Relaxed structures: KInOSe

Superlattices of KInOSe and KTlOSe were built with (001) interfaces. Each has n planes of In and then n of Tl, and n was varied. Indices refer to the conventional cell of the ordered crystal (Pmm2). Each stands free: its atoms and lattice relaxed, so the two kinds of layer share one in-plane lattice. The two pure crystals are given unstrained, in the same structure.

KInOSe (Pmm2), relaxed in PBEsol (Quantum ESPRESSO):
{"group": "Pmm2", "cell": {"a": 3.574, "b": 4.177, "c": 6.806}, "sites": [["In", "1a", 0, 0, 0.9672], ["K", "1d", 0.5, 0.5, 0.5743], ["O", "1c", 0.5, 0, 0.8004], ["Se", "1b", 0, 0.5, 0.188]]}

K2TlInO2Se2 (Pmm2), 2 + 2 superlattice, relaxed in PBEsol (Quantum ESPRESSO):
{"group": "Pmm2", "cell": {"a": 3.606, "b": 4.24, "c": 27.388}, "sites": [["In", "1a", 0, 0, 0.7442], ["In", "1a", 0, 0, 0.9894], ["K", "1d", 0.5, 0.5, 0.1403], ["K", "1d", 0.5, 0.5, 0.3951], ["K", "1d", 0.5, 0.5, 0.6484], ["K", "1d", 0.5, 0.5, 0.8939], ["O", "1c", 0.5, 0, 0.1931], ["O", "1c", 0.5, 0, 0.4482], ["O", "1c", 0.5, 0, 0.7036], ["O", "1c", 0.5, 0, 0.9486], ["Se", "1b", 0, 0.5, 0.043], ["Se", "1b", 0, 0.5, 0.2972], ["Se", "1b", 0, 0.5, 0.5523], ["Se", "1b", 0, 0.5, 0.798], ["Tl", "1a", 0, 0, 0.2398], ["Tl", "1a", 0, 0, 0.4948]]}
